Mg6MnAs2 (P-62m)

This crystal was built from Sc6MnAs2 (P-62m; itself a constructed crystal) by replacing Sc by Mg.

How was it computed?
The geometry is from r2SCAN (VASP, 500 eV cutoff) under symmetry constraints. Values from PBEsol (VASP) and the machine-learned potential PET-OMat-S follow a separate relaxation.

Computing times, on virtual CPUs of a shared Intel Xeon server
Method | k-points | One run
r2SCAN (VASP) | 5×5×8 | not given
r2SCAN (GPAW) | 5×5×8 | 3.8 min on 8 CPUs
PBEsol (VASP) | 5×5×8 | not given
PET-OMat-S | n/a | under 1 s on 1 CPU
PBEsol+DMFT (w2dynamics) | 8×6×6 | not given
One run is the wall time to compute the 9-atom cell from scratch, at fixed geometry with those k-points, plus any analysis of its bands, orbitals and charges, which differs between methods. DMFT's k-points and times are for primitive cells, which can have fewer atoms, and one run covers its bands and all the iterations of its loop.

r2SCAN tends to overstate a metal's moments. The formation energy's elemental references include antiferromagnetic fcc Mn. The density of states is a broadened average over interpolated bands, and can be 20% or more from the value at the Fermi level itself. Bulk Mg6MnAs2 was computed with parallel spins. At its relaxed geometry under PBEsol, one antiparallel start ends about 180 meV per magnetic atom higher, and no other order was tried.

Where are the atoms?
data_Mg6MnAs2
_symmetry_space_group_name_H-M 'P-62m'
_symmetry_Int_Tables_number 189
_cell_length_a 7.196
_cell_length_b 7.196
_cell_length_c 4.032
_cell_angle_alpha 90
_cell_angle_beta 90
_cell_angle_gamma 120
loop_
_atom_site_label
_atom_site_fract_x
_atom_site_fract_y
_atom_site_fract_z
Mg1 0 0.4049 0
Mg2 0 0.7394 0.5
Mn1 0 0 0
As1 0.3333 0.6667 0.5

What does the calculation predict?
Property | r2SCAN | PBEsol | PET-OMat-S
Formation energy (eV/atom) | −0.248 | −0.136 | −0.160
Spin moment per atom (μB) | 0.46 | 0.40 | n/a
Volume per atom (Å³) | 20.09 | 19.67 | 19.66
Bulk modulus (GPa) | n/a | n/a | 57
Density of states at E_F (states/eV per atom) | 0.38 | 0.60 | n/a

It has no band gap in r2SCAN. Dynamical mean-field theory (PBEsol+DMFT in w2dynamics; U = 6 eV and J = 0.76 eV on Mn d; a static U of 2 eV on As p) describes the paramagnet at 600 K. Such results depend on U and J, and some true Mott insulators stay metals. The paramagnet is a metal whose carriers scatter strongly off the large moments of Mn, so no mass enhancement is given. It has unscreened d moments of up to 3.2 μB.

What is known of its stability?
At 0 K, PET-OMat-S finds no imaginary vibration in a supercell of 18 atoms.